Relaxed surfaces of Mg2PdO4 (P4122)

Miller indices refer to the conventional cell with roughly a = 6.0 Å, c = 8.5 Å. A slab's termination, or an adsorbate's site, needn't be the most stable one. Unless it was free, the lattice is the bulk crystal's, which may come from another functional.

A (110) slab (24 Mg, 48 O and 12 Pd atoms), relaxed in r2SCAN+rVV10:
84
Lattice="8.4265 0 0 0 8.4711 0 0 0 27.0267" pbc="T T F"
O 0.116 1.002 8.058
O 2.034 3.017 8.149
O 4.372 5.454 8.149
O 6.289 7.469 8.059
O 4.174 0.935 8.334
Pd 2.124 1.08 8.309
O 6.491 3.139 8.331
Mg 0.102 3.19 8.281
Mg 6.304 5.281 8.281
O 8.341 5.332 8.331
Pd 4.282 7.391 8.309
O 2.231 7.537 8.334
Mg 6.414 1.057 8.39
Mg 8.418 7.414 8.39
Mg 3.203 4.236 9.12
O 2.196 0.981 10.245
O 4.21 7.49 10.245
Pd 6.347 3.188 10.338
O 8.345 3.258 10.303
O 6.487 5.213 10.303
Pd 0.058 5.283 10.338
Mg 4.226 1.093 10.386
O 6.258 1.226 10.355
O 4.336 3.161 10.433
O 2.07 5.31 10.433
O 0.148 7.245 10.355
Mg 2.179 7.378 10.387
Mg 1.066 2.12 11.407
Mg 5.339 6.351 11.407
Mg 6.362 1.027 12.385
O 4.275 1.186 12.403
O 6.232 3.119 12.36
O 0.173 5.352 12.36
O 2.13 7.285 12.403
Mg 0.044 7.444 12.385
Pd 4.24 3.178 12.469
O 2.243 3.271 12.541
O 4.162 5.2 12.541
Pd 2.165 5.294 12.469
O 8.415 1.005 12.574
O 6.417 7.466 12.574
Mg 3.203 0 13.531
Mg 7.416 4.236 13.496
O 6.457 0.964 14.486
O 4.201 3.23 14.453
O 2.204 5.241 14.453
O 8.375 7.507 14.486
Pd 0.027 1.058 14.558
O 0.062 3.049 14.624
Mg 2.149 3.208 14.642
Mg 4.257 5.263 14.642
O 6.343 5.422 14.623
Pd 6.378 7.413 14.558
O 2.019 1.116 14.667
O 4.387 7.355 14.667
Mg 5.279 2.115 15.62
Mg 1.126 6.356 15.62
O 0.123 1.074 16.594
Mg 0.013 3.142 16.64
Mg 6.393 5.329 16.64
O 6.283 7.397 16.594
Pd 2.134 1.047 16.688
O 4.131 0.977 16.724
O 2.044 3.009 16.671
O 4.361 5.462 16.671
Pd 4.271 7.424 16.688
O 2.274 7.494 16.724
O 6.409 3.254 16.781
O 8.423 5.217 16.781
Mg 7.416 0 17.907
Mg 2.201 3.179 18.637
Mg 4.204 5.292 18.637
Mg 4.315 1.046 18.745
O 2.278 1.096 18.696
Pd 6.337 3.156 18.718
O 8.388 3.301 18.692
O 6.444 5.17 18.692
Pd 0.068 5.315 18.718
Mg 2.091 7.425 18.745
O 4.128 7.375 18.695
O 6.247 1.218 18.878
O 0.158 7.253 18.878
O 4.33 3.234 18.968
O 2.076 5.237 18.968

A (110) slab (24 Mg, 48 O and 12 Pd atoms), relaxed in r2SCAN+rVV10 with the first 28 atoms held:
84
Lattice="8.4265 0 0 0 8.4711 0 0 0 26.0697" pbc="T T F"
O 4.259 1.178 11.45
O 6.213 3.108 11.396
O 0.107 5.363 11.396
O 2.061 7.293 11.45
Mg 6.32 1.031 11.469
Pd 4.213 3.164 11.511
Pd 2.107 5.308 11.511
Mg 0 7.44 11.469
O 8.38 1.011 11.617
O 2.214 3.279 11.566
O 4.106 5.193 11.566
O 6.366 7.46 11.617
Mg 3.16 0 12.562
Mg 7.373 4.236 12.551
O 6.427 0.957 13.547
O 4.167 3.225 13.496
O 2.153 5.247 13.496
O 8.319 7.514 13.547
Pd 0 1.072 13.602
Mg 2.107 3.205 13.643
Mg 4.213 5.266 13.643
Pd 6.32 7.399 13.602
O 1.999 1.128 13.717
O 0.046 3.057 13.663
O 6.274 5.414 13.663
O 4.321 7.343 13.717
Mg 5.267 2.112 14.674
Mg 1.053 6.359 14.674
O 0.172 1.158 7.22
O 6.147 7.313 7.22
O 4.064 0.9 7.344
O 2.02 3.008 7.268
Mg 0.048 3.131 7.297
Mg 6.272 5.34 7.297
O 4.299 5.463 7.268
O 2.256 7.571 7.344
Pd 2.094 1.073 7.392
O 6.447 3.303 7.427
O 8.299 5.168 7.427
Pd 4.226 7.398 7.392
Mg 7.373 0 8.174
Mg 3.16 4.236 8.203
O 2.187 0.986 9.329
O 4.132 7.485 9.329
Mg 4.269 1.07 9.37
O 6.308 1.177 9.436
Pd 6.335 3.168 9.354
O 8.32 3.283 9.354
O 6.427 5.188 9.354
Pd 8.412 5.304 9.354
O 0.011 7.294 9.436
Mg 2.051 7.401 9.37
O 4.317 3.131 9.497
O 2.003 5.34 9.497
Mg 1.045 2.137 10.428
Mg 5.275 6.334 10.428
Pd 2.076 1.02 15.743
O 0.081 1.066 15.666
Mg 8.306 3.155 15.69
Mg 6.441 5.317 15.69
O 6.239 7.405 15.666
Pd 4.244 7.451 15.743
O 4.081 0.98 15.768
O 1.929 2.975 15.782
O 6.312 3.297 15.766
O 0.008 5.175 15.766
O 4.391 5.496 15.782
O 2.238 7.492 15.768
Mg 3.16 4.236 16.363
Mg 7.373 0 17.007
O 2.221 1.03 17.784
Mg 4.266 1.088 17.78
O 8.313 3.257 17.823
O 6.433 5.214 17.823
Mg 2.054 7.383 17.78
O 4.099 7.441 17.784
Pd 6.273 3.171 17.858
O 4.182 3.358 17.891
O 2.138 5.113 17.891
Pd 0.047 5.3 17.858
O 6.176 1.217 17.966
Mg 1.782 2.942 18.035
Mg 4.538 5.529 18.035
O 0.144 7.254 17.966

A (001) slab (32 Mg, 64 O and 16 Pd atoms), relaxed in r2SCAN+rVV10:
112
Lattice="8.4711 0 0 0 8.4711 0 0 0 31.1729" pbc="T T F"
Mg 2.893 7.654 7.939
O 1.213 3.402 8.113
O 5.122 7.543 8.061
O 7.203 0.945 8.237
O 3.052 5.488 8.163
O 0.953 7.352 8.214
Pd 5.272 1.096 8.275
O 3.213 1.158 8.283
O 5.165 3.037 8.286
Mg 3.182 3.346 8.29
Pd 1.057 5.336 8.289
Mg 7.278 7.443 8.274
O 7.533 5.384 8.377
Mg 0.004 2.198 9.076
Mg 4.46 6.236 9.34
O 5.141 1.123 10.214
O 0.969 5.45 10.222
Pd 3.114 1.114 10.298
O 3.241 3.096 10.324
Mg 5.315 3.195 10.302
O 7.407 7.288 10.3
Mg 0.952 7.538 10.287
O 3.085 7.527 10.31
O 1.141 1.086 10.353
O 7.395 3.269 10.444
Pd 7.421 5.301 10.356
O 5.477 5.178 10.483
Mg 6.341 0.019 11.386
Mg 2.089 4.237 11.383
O 3.088 0.952 12.3
O 1.163 7.463 12.339
Mg 1.018 1.048 12.417
Pd 7.407 3.147 12.442
O 5.424 3.178 12.388
O 7.361 5.164 12.379
Pd 3.149 7.397 12.374
O 7.459 1.161 12.488
Mg 5.28 5.228 12.479
O 3.221 5.415 12.456
O 5.179 7.334 12.515
O 0.959 3.114 12.554
Mg 4.211 2.102 13.475
Mg 0 6.359 13.485
O 7.507 3.098 14.449
O 3.257 7.351 14.372
Mg 7.434 1.025 14.54
O 1.006 1.179 14.485
Pd 1.063 3.165 14.546
Mg 3.182 5.271 14.524
O 5.223 5.41 14.51
Pd 5.291 7.398 14.519
O 5.353 0.951 14.626
O 3.049 3.233 14.574
O 7.274 7.45 14.59
O 1.111 5.196 14.655
Mg 2.12 0.001 15.576
Mg 6.356 4.235 15.597
O 1.117 3.284 16.547
O 5.346 7.511 16.518
O 7.284 1.002 16.599
Pd 5.298 1.07 16.627
Mg 3.198 3.211 16.633
O 3.038 5.257 16.583
Mg 7.418 7.435 16.649
O 3.271 1.138 16.724
O 5.241 3.057 16.688
Pd 1.055 5.309 16.654
O 0.988 7.297 16.663
O 7.493 5.356 16.801
Mg 8.447 2.133 17.698
Mg 4.235 6.347 17.688
O 5.194 1.121 18.619
Pd 3.171 1.089 18.731
O 3.223 3.075 18.684
O 0.943 5.373 18.658
O 7.456 7.292 18.717
Mg 1.044 7.478 18.694
O 1.189 1.057 18.785
Mg 5.254 3.188 18.756
O 5.398 5.244 18.834
Pd 7.385 5.31 18.799
O 3.126 7.543 18.794
O 7.323 3.283 18.873
Mg 2.106 4.217 19.787
Mg 6.325 8.469 19.79
O 3.16 0.967 20.729
O 1.242 7.529 20.689
O 7.477 1.14 20.849
O 5.376 3.149 20.819
Pd 3.186 7.406 20.817
Mg 1.08 1.041 20.871
Pd 7.349 3.122 20.875
Mg 5.187 5.169 20.886
O 7.321 5.179 20.863
O 3.172 5.418 20.873
O 0.905 3.113 20.959
O 5.204 7.257 20.951
Mg 0.224 6.47 21.833
Mg 4.24 2.037 22.096
O 3.298 7.322 22.796
Mg 7.417 0.89 22.883
O 0.93 1.198 22.887
Pd 1.036 3.14 22.898
O 7.449 3.078 22.89
O 2.967 3.29 22.936
Mg 3.043 5.264 22.898
Pd 5.292 7.371 22.884
O 5.189 5.355 22.959
O 7.287 7.219 23.01
O 5.448 0.834 23.06
O 0.887 5.164 23.112
Mg 7.128 5.052 23.234
